Relaxed structures from a DFT study of interstitial H at the coincidence interface of RuAl(110) with Si-terminated 3C-SiC(111)

They can include metastable forms and reference structures, such as a clean host or a free molecule. Learned potentials proposed many of the starting structures, and made any amorphous part.

A periodic cell (Al78C80HRu78Si80), relaxed in r2SCAN with the first 66 atoms held:
317
Lattice="-8.9482 8.4365 0 -5.9655 -12.6547 0 -0.5415 -0.1772 22.9711" pbc="T T T"
Si -8.289 -10.577 20.204
Si -5.266 -9.76 20.234
Si -10.53 -8.459 20.198
Si -4.512 -6.818 20.2
Si -12.781 -6.377 20.186
Si -9.772 -5.571 20.23
Si -6.78 -4.674 20.187
Si -14.988 -4.277 20.176
Si -3.815 -3.89 20.176
Si -11.979 -3.455 20.225
Si -9.026 -2.583 20.207
Si -6.049 -1.75 20.206
Si -3.044 -0.958 20.249
Si -11.249 -0.465 20.199
Si -8.294 0.38 20.213
Si -5.274 1.254 20.211
Si -10.504 2.497 20.154
Si -7.533 3.328 20.23
Si -9.776 5.386 20.202
Si -7.515 -7.658 20.253
C -7.003 -9.369 20.807
C -9.242 -7.257 20.842
C -3.278 -5.556 20.793
C -11.516 -5.171 20.834
C -8.513 -4.281 20.769
C -5.529 -3.414 20.829
C -2.553 -2.675 20.818
C -10.742 -2.168 20.755
C -12.961 -0.067 20.777
C -10.011 0.809 20.804
C -7.011 1.589 20.839
C -9.258 3.713 20.79
C -6.299 4.602 20.774
C -8.579 6.693 20.828
C -6.235 -6.356 20.936
C -13.73 -3.068 20.883
C -7.768 -1.312 20.882
C -4.812 -0.457 20.858
C -1.851 0.372 20.894
C -4.04 2.533 20.858
Ru -6.372 -0.106 22.499
Ru -6.388 -4.475 22.636
Ru -15.377 -4.432 22.608
Ru -3.488 -0.151 22.619
Ru -9.481 -8.559 22.699
Ru -6.478 -8.618 22.744
Ru -3.326 -4.41 22.695
Ru -9.369 -4.341 22.678
Ru -9.439 -0.077 22.74
Al -11.008 1.851 22.734
Al -10.937 -6.439 22.801
Ru -12.351 -4.352 22.76
Al -4.968 -2.362 22.795
Al -2.024 -2.256 22.817
Al -10.909 -2.214 22.808
Al -7.884 -2.237 22.832
Al -7.847 1.945 22.787
Ru -6.439 4.141 22.818
Al -7.944 6.161 22.79
Al -7.885 -10.7 22.891
Al -7.975 -6.51 22.857
Al -4.991 -6.472 22.894
Al -13.923 -2.303 22.874
Ru -12.575 -0.149 22.872
Al -4.851 2.02 22.853
Ru -9.382 3.953 22.886
Al -7.369 -4.183 1.828
Al -4.388 -4.203 1.835
Ru -5.879 -2.085 1.834
Al -4.42 0.02 1.849
Ru -8.9 2.182 1.82
Ru -8.885 6.322 1.835
Ru -5.904 -10.546 1.909
Al -10.32 -8.41 1.905
Al -7.414 -8.409 1.862
Ru -11.859 -6.303 1.896
Ru -8.897 -6.27 1.889
Ru -5.917 -6.303 1.929
Al -13.36 -4.202 1.898
Al -10.402 -4.169 1.908
Ru -11.872 -2.058 1.887
Ru -8.868 -2.085 1.857
Ru -2.932 -2.063 1.862
Al -10.33 0.021 1.904
Al -7.374 0.029 1.858
Al -1.397 0.001 1.887
Ru -11.866 2.105 1.902
Ru -5.877 2.128 1.853
Ru -2.895 2.097 1.905
Al -4.476 -8.42 1.984
Al -7.351 4.249 1.987
Al -10.453 4.256 1.953
Al -7.371 -10.541 4.031
Ru -8.863 -8.424 3.987
Ru -5.924 -8.423 4.02
Al -10.372 -6.305 4.008
Al -7.398 -6.299 4.012
Al -4.407 -6.311 4.034
Ru -14.846 -4.211 3.994
Ru -11.879 -4.198 3.994
Ru -8.874 -4.186 3.964
Ru -5.886 -4.188 3.957
Ru -2.943 -4.196 4.003
Al -13.36 -2.084 4.032
Al -10.38 -2.078 3.989
Al -7.382 -2.078 3.977
Al -4.394 -2.081 3.999
Al -1.427 -2.093 4
Ru -11.861 0.032 4.014
Ru -8.875 0.037 3.973
Ru -5.894 0.021 3.957
Ru -2.909 0.013 3.986
Al -10.369 2.137 4.011
Al -7.409 2.136 3.975
Al -4.404 2.125 4.003
Ru -8.901 4.24 3.999
Ru -5.88 4.235 3.995
Al -7.406 6.338 3.994
Al -10.37 -4.195 6.048
Al -7.385 -4.191 6.046
Al -10.367 -8.421 6.074
Al -7.382 -8.427 6.109
Al -4.415 -8.41 6.111
Ru -11.886 -6.3 6.099
Ru -8.868 -6.308 6.099
Ru -5.902 -6.31 6.141
Al -13.374 -4.191 6.102
Al -4.405 -4.2 6.11
Ru -11.863 -2.072 6.136
Ru -8.896 -2.079 6.081
Ru -5.883 -2.096 6.088
Al -10.372 0.037 6.098
Al -7.389 0.023 6.07
Al -4.399 0.01 6.069
Al -1.419 0.009 6.112
Ru -11.863 2.147 6.147
Ru -8.889 2.146 6.136
Ru -5.919 2.126 6.081
Ru -2.903 2.105 6.108
Al -10.384 4.239 6.115
Al -7.401 4.238 6.066
Ru -8.889 6.339 6.143
Ru -5.893 -10.529 6.163
Ru -2.898 -2.095 6.154
Al -10.356 -6.317 8.148
Ru -8.886 -4.204 8.125
Al -7.399 -2.083 8.104
Al -4.437 2.123 8.104
Al -7.394 -10.55 8.249
Ru -8.877 -8.437 8.166
Ru -14.855 -4.228 8.241
Ru -11.842 -4.189 8.161
Ru -5.932 -4.244 8.188
Al -4.403 -2.132 8.236
Al -10.378 -2.049 8.219
Ru -5.87 -0.001 8.152
Ru -2.931 -0.029 8.242
Ru -11.879 0.089 8.236
Ru -8.876 0.051 8.193
Al -7.371 2.133 8.236
Ru -8.864 4.266 8.232
Ru -5.929 4.258 8.152
Ru -5.898 -8.385 8.25
Al -7.418 -6.335 8.268
Al -4.419 -6.294 8.288
Ru -2.903 -4.188 8.274
Al -13.328 -2.07 8.268
Al -1.418 -2.093 8.341
Al -10.356 2.163 8.296
Al -7.395 6.377 8.281
Al -10.407 -8.418 10.102
Al -7.436 -8.514 10.197
Al -7.508 -4.244 10.175
Al -4.517 -4.206 10.157
Al -13.247 -4.128 10.178
Al -10.314 -4.116 10.166
Al -10.395 0.149 10.183
Al -7.293 0.05 10.189
Al -10.257 4.214 10.224
Al -7.351 4.268 10.204
Al -4.429 -8.433 10.277
Ru -11.812 -6.302 10.347
Ru -8.809 -2.084 10.302
Ru -6.007 -2.123 10.255
Al -4.453 -0.141 10.276
Al -1.483 0.048 10.256
Ru -5.727 2.088 10.324
Ru -3.007 2.095 10.339
Ru -5.867 -10.547 10.371
Ru -9.042 -6.312 10.373
Ru -11.813 -2.054 10.447
Ru -8.768 2.089 10.537
Ru -11.962 2.208 10.643
Ru -6.073 -6.303 10.82
Ru -8.82 6.535 10.776
Ru -2.9 -2.299 10.852
H -10.198 -1.507 11.087
Si -10.4 2.409 12.528
Si -8.3 -10.538 12.6
Si -5.374 -9.771 12.589
Si -4.511 -6.825 12.61
Si -12.737 -6.386 12.555
Si -9.748 -5.512 12.577
Si -15.008 -4.193 12.62
Si -11.999 -3.297 12.616
Si -6.068 -1.656 12.577
Si -5.357 1.326 12.621
Si -7.616 3.247 12.614
Si -10.57 -8.496 12.67
Si -7.593 -7.579 12.652
Si -6.781 -4.631 12.677
Si -3.852 -3.78 12.65
Si -9.005 -2.54 12.653
Si -3.121 -0.775 12.702
Si -11.352 -0.566 12.689
Si -8.33 0.483 12.658
Si -9.811 5.433 12.666
C -3.28 -5.508 13.134
C -6.286 -6.353 13.206
C -11.51 -5.062 13.194
C -2.587 -2.519 13.214
C -8.525 6.72 13.171
C -7.078 -9.276 13.289
C -9.319 -7.209 13.291
C -8.518 -4.246 13.292
C -5.554 -3.37 13.291
C -13.751 -2.988 13.309
C -7.783 -1.243 13.288
C -4.842 -0.387 13.289
C -13.062 -0.071 13.292
C -1.822 0.423 13.288
C -10.082 0.739 13.305
C -4.066 2.51 13.342
C -9.321 3.76 13.3
C -6.35 4.574 13.251
C -10.724 -2.167 13.4
C -7.062 1.652 13.389
Si -3.3 -5.54 15.106
Si -11.519 -5.093 15.122
Si -8.54 6.705 15.132
Si -7.064 -9.299 15.174
Si -9.295 -7.21 15.182
Si -6.289 -6.371 15.157
Si -8.532 -4.25 15.175
Si -5.56 -3.394 15.169
Si -13.761 -2.988 15.177
Si -2.598 -2.549 15.161
Si -10.757 -2.157 15.23
Si -7.791 -1.275 15.177
Si -4.827 -0.418 15.176
Si -13.031 -0.058 15.174
Si -1.829 0.407 15.177
Si -10.044 0.775 15.181
Si -7.052 1.657 15.222
Si -4.063 2.507 15.208
Si -9.304 3.753 15.168
Si -6.32 4.591 15.15
C -5.037 -5.108 15.736
C -11.044 4.184 15.75
C -6.548 -10.995 15.798
C -8.78 -8.887 15.832
C -5.804 -8.054 15.8
C -11.037 -6.786 15.769
C -8.023 -5.952 15.781
C -13.265 -4.695 15.761
C -10.267 -3.862 15.818
C -7.284 -2.984 15.797
C -4.313 -2.127 15.784
C -12.51 -1.739 15.814
C -1.329 -1.308 15.76
C -9.516 -0.89 15.833
C -6.543 -0.032 15.839
C -3.556 0.807 15.821
C -11.781 1.218 15.77
C -8.805 2.062 15.801
C -5.802 2.922 15.822
C -8.052 5.017 15.772
Si -6.545 -10.998 17.686
Si -8.778 -8.886 17.713
Si -5.793 -8.065 17.702
Si -11.03 -6.793 17.672
Si -8.025 -5.959 17.689
Si -5.042 -5.117 17.653
Si -13.259 -4.692 17.665
Si -10.269 -3.855 17.705
Si -7.285 -2.991 17.684
Si -4.31 -2.148 17.684
Si -12.503 -1.738 17.697
Si -1.329 -1.321 17.679
Si -9.519 -0.886 17.699
Si -6.542 -0.032 17.712
Si -3.558 0.805 17.706
Si -11.768 1.211 17.667
Si -8.785 2.058 17.684
Si -5.796 2.924 17.695
Si -11.034 4.17 17.659
Si -8.044 5.005 17.675
C -8.275 -10.593 18.324
C -5.285 -9.768 18.322
C -10.516 -8.47 18.303
C -7.511 -7.632 18.343
C -4.549 -6.797 18.301
C -12.775 -6.379 18.292
C -9.767 -5.551 18.319
C -6.77 -4.696 18.288
C -15.004 -4.265 18.29
C -3.814 -3.847 18.276
C -12.015 -3.443 18.313
C -9.007 -2.582 18.315
C -6.036 -1.73 18.322
C -3.062 -0.898 18.335
C -11.254 -0.471 18.292
C -8.276 0.371 18.324
C -5.284 1.233 18.328
C -10.524 2.476 18.271
C -7.533 3.311 18.311
C -9.779 5.423 18.288

A periodic cell (Al78C80HRu78Si80), relaxed in r2SCAN with the first 66 atoms held:
317
Lattice="-8.9482 8.4365 0 -5.9655 -12.6547 0 -0.5415 -0.1772 22.9711" pbc="T T T"
Si -8.289 -10.577 20.204
Si -5.266 -9.76 20.234
Si -10.53 -8.459 20.198
Si -4.512 -6.818 20.2
Si -12.781 -6.377 20.186
Si -9.772 -5.571 20.23
Si -6.78 -4.674 20.187
Si -14.988 -4.277 20.176
Si -3.815 -3.89 20.176
Si -11.979 -3.455 20.225
Si -9.026 -2.583 20.207
Si -6.049 -1.75 20.206
Si -3.044 -0.958 20.249
Si -11.249 -0.465 20.199
Si -8.294 0.38 20.213
Si -5.274 1.254 20.211
Si -10.504 2.497 20.154
Si -7.533 3.328 20.23
Si -9.776 5.386 20.202
Si -7.515 -7.658 20.253
C -7.003 -9.369 20.807
C -9.242 -7.257 20.842
C -3.278 -5.556 20.793
C -11.516 -5.171 20.834
C -8.513 -4.281 20.769
C -5.529 -3.414 20.829
C -2.553 -2.675 20.818
C -10.742 -2.168 20.755
C -12.961 -0.067 20.777
C -10.011 0.809 20.804
C -7.011 1.589 20.839
C -9.258 3.713 20.79
C -6.299 4.602 20.774
C -8.579 6.693 20.828
C -6.235 -6.356 20.936
C -13.73 -3.068 20.883
C -7.768 -1.312 20.882
C -4.812 -0.457 20.858
C -1.851 0.372 20.894
C -4.04 2.533 20.858
Ru -6.372 -0.106 22.499
Ru -6.388 -4.475 22.636
Ru -15.377 -4.432 22.608
Ru -3.488 -0.151 22.619
Ru -9.481 -8.559 22.699
Ru -6.478 -8.618 22.744
Ru -3.326 -4.41 22.695
Ru -9.369 -4.341 22.678
Ru -9.439 -0.077 22.74
Al -11.008 1.851 22.734
Al -10.937 -6.439 22.801
Ru -12.351 -4.352 22.76
Al -4.968 -2.362 22.795
Al -2.024 -2.256 22.817
Al -10.909 -2.214 22.808
Al -7.884 -2.237 22.832
Al -7.847 1.945 22.787
Ru -6.439 4.141 22.818
Al -7.944 6.161 22.79
Al -7.885 -10.7 22.891
Al -7.975 -6.51 22.857
Al -4.991 -6.472 22.894
Al -13.923 -2.303 22.874
Ru -12.575 -0.149 22.872
Al -4.851 2.02 22.853
Ru -9.382 3.953 22.886
Al -7.367 -4.181 1.828
Al -4.387 -4.201 1.836
Ru -5.878 -2.082 1.835
Al -4.42 0.023 1.848
Ru -8.898 2.185 1.82
Ru -8.884 6.324 1.834
Ru -5.903 -10.543 1.908
Al -10.32 -8.407 1.903
Al -7.413 -8.406 1.862
Ru -11.858 -6.299 1.895
Ru -8.896 -6.267 1.888
Ru -5.915 -6.299 1.929
Al -13.358 -4.199 1.898
Al -10.401 -4.166 1.908
Ru -11.87 -2.055 1.886
Ru -8.867 -2.082 1.857
Ru -2.932 -2.06 1.862
Al -10.328 0.024 1.904
Al -7.373 0.032 1.858
Al -1.395 0.004 1.886
Ru -11.864 2.109 1.902
Ru -5.877 2.131 1.854
Ru -2.894 2.1 1.904
Al -4.475 -8.416 1.983
Al -10.452 4.259 1.953
Al -7.349 4.252 1.988
Al -7.37 -10.534 4.03
Ru -8.863 -8.417 3.985
Ru -5.921 -8.416 4.018
Al -10.369 -6.297 4.005
Al -7.396 -6.292 4.01
Al -4.403 -6.304 4.035
Ru -14.843 -4.205 3.992
Ru -11.876 -4.192 3.994
Ru -8.871 -4.178 3.964
Ru -5.885 -4.182 3.959
Ru -2.941 -4.19 4.004
Al -13.356 -2.077 4.027
Al -10.376 -2.071 3.99
Al -7.378 -2.072 3.979
Al -4.395 -2.075 4.001
Al -1.425 -2.087 3.998
Ru -11.858 0.039 4.013
Ru -8.872 0.044 3.974
Ru -5.893 0.027 3.957
Ru -2.908 0.019 3.982
Al -10.365 2.143 4.011
Al -7.407 2.142 3.979
Al -4.404 2.13 4.002
Ru -8.898 4.245 4
Ru -5.878 4.241 3.995
Al -7.403 6.344 3.993
Al -10.366 -4.182 6.048
Al -7.383 -4.18 6.048
Al -10.366 -8.411 6.073
Al -7.38 -8.417 6.104
Al -4.407 -8.397 6.11
Ru -11.88 -6.29 6.096
Ru -8.865 -6.295 6.099
Ru -5.901 -6.298 6.137
Al -13.367 -4.183 6.1
Al -4.402 -4.191 6.11
Ru -11.859 -2.061 6.133
Ru -8.889 -2.068 6.084
Ru -5.883 -2.087 6.097
Al -10.368 0.045 6.099
Al -7.386 0.033 6.074
Al -4.396 0.018 6.067
Al -1.418 0.019 6.103
Ru -5.915 2.135 6.086
Ru -2.906 2.115 6.104
Ru -11.854 2.156 6.149
Ru -8.887 2.155 6.141
Al -10.379 4.249 6.115
Al -7.396 4.247 6.068
Ru -8.885 6.348 6.141
Ru -5.886 -10.519 6.153
Ru -2.895 -2.088 6.15
Al -10.355 -6.305 8.148
Ru -8.886 -4.191 8.128
Al -7.405 -2.075 8.13
Al -4.433 2.133 8.117
Al -7.392 -10.536 8.214
Ru -8.875 -8.419 8.157
Ru -5.893 -8.368 8.241
Ru -14.855 -4.217 8.232
Ru -11.835 -4.179 8.162
Ru -5.929 -4.229 8.188
Al -4.389 -2.123 8.235
Al -10.37 -2.039 8.22
Ru -5.86 0.007 8.152
Ru -2.922 -0.021 8.236
Ru -11.868 0.096 8.242
Ru -8.873 0.063 8.195
Al -7.362 2.14 8.242
Ru -8.859 4.27 8.233
Ru -5.922 4.267 8.155
Al -7.413 -6.315 8.268
Al -4.412 -6.28 8.282
Ru -2.897 -4.182 8.272
Al -13.321 -2.057 8.254
Al -1.412 -2.09 8.336
Al -10.354 2.161 8.317
Al -7.39 6.378 8.271
Al -10.392 -8.418 10.108
Al -13.263 -4.171 10.137
Al -7.438 -8.465 10.187
Al -7.511 -4.193 10.176
Al -4.512 -4.194 10.154
Al -10.3 -4.087 10.188
Al -10.385 0.095 10.232
Al -7.28 0.053 10.186
Al -10.248 4.217 10.225
Al -7.344 4.271 10.206
Al -4.419 -8.384 10.258
Ru -5.976 -2.102 10.255
Ru -8.834 -2.04 10.297
Al -4.431 -0.106 10.277
Al -1.471 0.043 10.254
Ru -5.729 2.103 10.336
Ru -2.951 2.109 10.312
Ru -5.883 -10.504 10.369
Ru -11.805 -6.294 10.35
Ru -9.039 -6.294 10.366
Ru -11.791 -2.055 10.452
Ru -8.766 2.086 10.533
Ru -11.96 2.234 10.646
Ru -6.071 -6.275 10.812
Ru -8.819 6.529 10.779
Ru -2.891 -2.298 10.853
H -13.334 -2.474 11.08
Si -10.402 2.401 12.53
Si -8.319 -10.543 12.599
Si -5.408 -9.769 12.625
Si -4.513 -6.83 12.603
Si -12.738 -6.391 12.557
Si -9.75 -5.52 12.578
Si -15.012 -4.203 12.63
Si -3.856 -3.785 12.648
Si -9.035 -2.541 12.625
Si -6.072 -1.657 12.576
Si -11.319 -0.59 12.637
Si -5.363 1.324 12.625
Si -7.617 3.242 12.614
Si -10.577 -8.505 12.673
Si -7.606 -7.579 12.651
Si -6.789 -4.632 12.675
Si -11.972 -3.312 12.657
Si -3.124 -0.779 12.703
Si -8.338 0.474 12.655
Si -9.813 5.427 12.67
C -3.284 -5.513 13.132
C -6.291 -6.357 13.201
C -11.509 -5.074 13.207
C -2.59 -2.525 13.214
C -8.527 6.713 13.177
C -7.099 -9.277 13.299
C -9.327 -7.216 13.296
C -8.526 -4.246 13.284
C -5.558 -3.373 13.288
C -13.749 -2.995 13.315
C -7.793 -1.253 13.273
C -4.845 -0.39 13.29
C -13.052 -0.085 13.264
C -1.826 0.42 13.29
C -10.084 0.736 13.308
C -9.323 3.754 13.3
C -6.354 4.57 13.255
C -10.723 -2.171 13.416
C -7.068 1.645 13.387
C -4.074 2.504 13.35
Si -3.302 -5.543 15.103
Si -11.52 -5.099 15.133
Si -8.542 6.701 15.136
Si -7.071 -9.301 15.181
Si -9.298 -7.214 15.185
Si -6.291 -6.373 15.152
Si -8.536 -4.251 15.168
Si -5.562 -3.396 15.167
Si -13.76 -2.994 15.181
Si -2.6 -2.552 15.161
Si -10.759 -2.158 15.24
Si -7.797 -1.281 15.169
Si -4.83 -0.421 15.176
Si -13.028 -0.064 15.158
Si -1.832 0.404 15.179
Si -10.047 0.773 15.178
Si -7.057 1.653 15.221
Si -4.068 2.503 15.212
Si -9.305 3.748 15.169
Si -6.323 4.587 15.153
C -5.039 -5.11 15.734
C -11.046 4.181 15.749
C -6.549 -10.998 15.799
C -8.785 -8.89 15.837
C -5.802 -8.058 15.792
C -11.039 -6.791 15.775
C -8.025 -5.954 15.777
C -13.266 -4.7 15.767
C -10.269 -3.864 15.822
C -7.287 -2.986 15.794
C -4.315 -2.13 15.783
C -12.513 -1.741 15.815
C -1.331 -1.311 15.762
C -9.517 -0.891 15.835
C -6.548 -0.037 15.835
C -3.559 0.804 15.824
C -11.784 1.214 15.765
C -8.808 2.059 15.802
C -5.807 2.917 15.824
C -8.055 5.013 15.774
Si -6.546 -11 17.687
Si -8.78 -8.888 17.716
Si -5.792 -8.066 17.698
Si -11.032 -6.796 17.676
Si -8.025 -5.96 17.687
Si -5.044 -5.118 17.651
Si -13.26 -4.694 17.669
Si -10.269 -3.857 17.707
Si -7.287 -2.993 17.682
Si -4.311 -2.15 17.684
Si -12.505 -1.738 17.697
Si -1.331 -1.323 17.68
Si -9.52 -0.886 17.699
Si -6.544 -0.035 17.71
Si -3.56 0.803 17.707
Si -11.771 1.209 17.664
Si -8.786 2.056 17.684
Si -5.799 2.922 17.697
Si -11.035 4.168 17.659
Si -8.046 5.003 17.677
C -8.277 -10.595 18.325
C -5.286 -9.769 18.321
C -10.518 -8.473 18.305
C -7.511 -7.633 18.341
C -4.55 -6.798 18.3
C -12.776 -6.381 18.294
C -9.768 -5.553 18.32
C -6.771 -4.697 18.287
C -15.005 -4.267 18.291
C -3.816 -3.848 18.276
C -12.016 -3.444 18.313
C -9.008 -2.583 18.315
C -6.037 -1.732 18.321
C -3.064 -0.9 18.336
C -11.255 -0.472 18.292
C -8.276 0.37 18.325
C -5.286 1.231 18.328
C -10.526 2.474 18.271
C -7.535 3.309 18.313
C -9.781 5.421 18.289
